Relaxed surfaces of GaTeBeAs (P3m1)

Miller indices refer to the conventional cell with roughly a = 4.0 Å, c = 13.1 Å. A slab's termination, or an adsorbate's site, needn't be the most stable one. Unless it was free, the lattice is the bulk crystal's, which may come from another functional.

A (10-10) slab (6 As, 6 Be, 6 Ga and 6 Te atoms), relaxed in r2SCAN with the first 8 atoms held:
24
Lattice="3.9938 0 0 0 13.1756 0 0 0 22.3304" pbc="T T F"
Te 0 2.688 10.589
Be 0 6.821 10.589
As 0 9.07 10.589
Ga 0 13.174 10.589
Be 1.997 3.523 11.742
Te 1.997 5.949 11.742
Ga 1.997 9.883 11.742
As 1.997 12.387 11.742
As 1.997 9.185 6.926
Te 1.997 2.798 6.976
Be 1.997 7.163 7.624
Ga 1.997 0.357 7.688
Be 0 3.489 8.24
Te 0 5.951 8.232
Ga 0 9.705 8.202
As 0 12.331 8.251
Te 1.997 2.66 14.075
Be 1.997 6.761 14.106
As 1.997 9.048 14.094
Ga 1.997 13.053 14.114
Be 0 3.831 14.673
Ga 0 10.268 14.687
Te 0 6.03 15.324
As 0 12.522 15.425

A (11-20) slab (12 As, 12 Be, 12 Ga and 12 Te atoms), relaxed in r2SCAN:
48
Lattice="6.9175 0 0 0 13.1756 0 0 0 24.2445" pbc="T T F"
As 4.736 12.388 6.918
Te 2.237 2.652 6.989
Te 4.654 5.935 7.008
As 2.209 9.092 6.951
Ga 2.674 0.157 7.616
Be 4.271 3.713 7.6
Be 2.635 7.056 7.595
Ga 4.253 10.092 7.611
Ga 5.71 13.111 9.038
Te 5.777 2.645 9.126
Be 1.186 3.473 9.054
Te 1.138 5.912 9.109
Be 5.729 6.77 9.062
As 5.797 9.022 9.128
Ga 1.209 9.817 9.051
As 1.118 12.333 9.15
Te 2.302 2.648 11.104
Be 4.616 3.48 11.142
Te 4.612 5.908 11.112
Be 2.299 6.774 11.136
As 2.312 9.025 11.105
Ga 4.626 9.832 11.146
As 4.61 12.343 11.094
Ga 2.296 13.128 11.155
Te 5.76 2.648 13.14
Be 1.157 3.48 13.103
Te 1.153 5.908 13.133
Be 5.758 6.774 13.108
As 5.77 9.025 13.14
Ga 1.167 9.832 13.099
Ga 5.755 13.128 13.089
As 1.152 12.343 13.15
Te 2.318 2.645 15.118
Te 4.597 5.912 15.136
As 2.339 9.022 15.117
As 4.577 12.333 15.095
Be 4.644 3.473 15.19
Be 2.27 6.77 15.182
Ga 4.668 9.817 15.193
Ga 2.252 13.111 15.206
Ga 6.132 0.157 16.629
Be 0.812 3.713 16.645
Be 6.093 7.056 16.649
Ga 0.794 10.092 16.633
Te 1.195 5.935 17.236
Te 5.696 2.652 17.256
As 5.668 9.092 17.294
As 1.277 12.388 17.326

A (01-11) slab (16 As, 16 Be, 16 Ga and 16 Te atoms), relaxed in r2SCAN with the first 26 atoms held:
64
Lattice="7.9876 0 0 -1.9969 13.622 0 0 0 27.8616" pbc="T T F"
As 1.997 10.821 11.518
As 5.991 10.821 11.518
As 1.997 0.701 11.79
As 5.991 0.701 11.79
Be 1.997 8.647 12.088
Be 5.991 8.647 12.088
Ga 0 11.901 12.426
Ga 3.994 11.901 12.426
Te 1.997 4.649 13.138
Te 5.991 4.649 13.138
Te 0 8.096 13.425
Te 3.994 8.096 13.425
Ga 1.997 2.048 13.821
Ga 5.991 2.048 13.821
Be 0 5.75 14.041
Be 3.994 5.75 14.041
As 0 11.7 14.863
As 3.994 11.7 14.863
As 0 1.579 15.136
As 3.994 1.579 15.136
Be 0 9.525 15.434
Be 3.994 9.525 15.434
Ga 1.997 12.779 15.771
Ga 5.991 12.779 15.771
Te 0 5.527 16.483
Te 3.994 5.527 16.483
Ga 3.991 12.493 6.51
As 3.993 9.946 7.939
As 0.001 10.169 7.96
Ga -0.001 12.678 8.054
As 2.202 13.496 8.391
As 5.783 13.49 8.389
Be 3.993 8.17 9.148
Ga 2.159 11.1 9.137
Ga 5.828 11.097 9.136
Be -0.001 8.341 9.18
Te 0.002 3.77 9.631
Te 3.992 3.792 9.641
Te 1.971 7.218 10.015
Te 6.015 7.217 10.015
Ga 0 1.26 10.455
Ga 3.994 1.27 10.455
Be 1.985 4.724 10.663
Be 6.003 4.721 10.661
Te 1.997 8.969 16.768
Te 5.991 8.969 16.768
Ga 0.002 2.904 17.235
Ga 3.995 2.904 17.236
Be 1.996 6.594 17.47
Be 5.99 6.594 17.47
As 1.996 12.539 18.233
As 5.992 12.539 18.233
Ga 1.997 0.279 18.474
Ga 5.991 0.278 18.47
As 1.998 2.628 18.655
As 5.992 2.626 18.654
Be 1.996 10.332 18.818
Be 5.99 10.332 18.817
Te 1.995 6.299 19.882
Te 5.988 6.299 19.882
Be -0.003 7.605 20.053
Be 3.992 7.605 20.053
Te -0.001 9.934 20.21
Te 3.993 9.934 20.209

A (01-11) slab (16 As, 16 Be, 16 Ga and 16 Te atoms), relaxed in r2SCAN with the first 26 atoms held:
64
Lattice="7.9876 0 0 -1.9969 13.622 0 0 0 27.8616" pbc="T T F"
As 1.997 10.821 11.518
As 5.991 10.821 11.518
As 1.997 0.701 11.79
As 5.991 0.701 11.79
Be 1.997 8.647 12.088
Be 5.991 8.647 12.088
Ga 0 11.901 12.426
Ga 3.994 11.901 12.426
Te 1.997 4.649 13.138
Te 5.991 4.649 13.138
Te 0 8.096 13.425
Te 3.994 8.096 13.425
Ga 1.997 2.048 13.821
Ga 5.991 2.048 13.821
Be 0 5.75 14.041
Be 3.994 5.75 14.041
As 0 11.7 14.863
As 3.994 11.7 14.863
As 0 1.579 15.136
As 3.994 1.579 15.136
Be 0 9.525 15.434
Be 3.994 9.525 15.434
Ga 1.997 12.779 15.771
Ga 5.991 12.779 15.771
Te 0 5.527 16.483
Te 3.994 5.527 16.483
Ga 3.992 12.444 6.944
As -0.001 10.158 7.937
As 3.992 9.982 8.018
Ga 0 12.672 7.958
As 2.155 13.493 8.414
As 5.832 13.488 8.412
Be 3.995 8.123 9.125
Be 0.002 8.318 9.144
Ga 2.077 11.04 9.135
Ga 5.909 11.038 9.134
Te 0.002 3.782 9.627
Te 3.993 3.804 9.637
Te 1.971 7.217 10.004
Te 6.019 7.217 10.003
Ga -0.005 1.305 10.498
Ga 3.999 1.316 10.498
Be 1.984 4.729 10.67
Be 6.004 4.728 10.668
Te 1.997 8.971 16.758
Te 5.991 8.971 16.758
Ga 0.001 2.914 17.237
Ga 3.992 2.914 17.237
Be 1.997 6.602 17.463
Be 5.991 6.602 17.463
As 1.996 12.54 18.231
As 5.991 12.54 18.231
Ga 1.997 0.276 18.465
Ga 5.991 0.274 18.463
As 1.997 2.629 18.642
As 5.991 2.626 18.639
Be 1.996 10.328 18.827
Be 5.991 10.328 18.827
Te 1.997 6.307 19.874
Te 5.991 6.307 19.874
Be 0 7.609 20.045
Be 3.994 7.609 20.045
Te 0 9.938 20.196
Te 3.994 9.938 20.195

A (11-21) slab (12 As, 12 Be, 12 Ga and 12 Te atoms), relaxed in r2SCAN with the first 18 atoms held:
48
Lattice="6.9175 0 0 3.4587 13.326 0 0 0 25.7031" pbc="T T F"
Ga 5.765 12.726 10.676
Te 2.306 2.059 11.079
Be 4.612 2.885 11.204
Te 4.612 5.284 11.567
Be 2.306 6.146 11.698
As 2.306 8.369 12.035
Ga 4.612 9.173 12.157
As 4.612 11.649 12.532
Ga 9.223 12.427 12.65
Te 5.765 1.76 13.053
Be 1.153 2.586 13.178
Te 8.07 4.985 13.542
Be 5.765 5.847 13.672
As 5.765 8.069 14.009
Ga 8.07 8.874 14.131
As 8.07 11.349 14.506
Ga 5.765 12.128 14.624
Te 2.306 1.461 15.027
Te 2.214 2.515 7.005
Te 4.671 5.904 7.543
Be 4.065 3.629 7.691
As 9.127 9.04 7.938
Be 2.655 6.926 8.265
As 4.78 12.309 8.458
Ga 4.227 9.96 8.769
Be 1.259 3.176 9.037
Te 5.785 2.411 9.095
Ga 9.592 13.141 9.164
Te 8.078 5.583 9.602
Be 5.755 6.424 9.661
As 5.791 8.645 10.073
Ga 8.112 9.444 10.1
As 8.058 11.916 10.57
Be 4.669 2.237 15.229
Te 4.591 4.691 15.568
Be 2.249 5.448 15.674
As 2.384 7.664 15.911
Ga 4.606 8.618 16.01
As 4.471 11.061 16.436
Be 0.754 2.261 16.687
Ga 9.063 11.904 16.685
Te 5.635 1.185 17.222
Be 6.042 5.622 17.229
Te 8.053 4.412 17.615
Ga 8.012 8.524 17.661
As 5.76 7.73 18.08
Ga 5.95 10.329 18.17
As 8.251 10.692 18.703
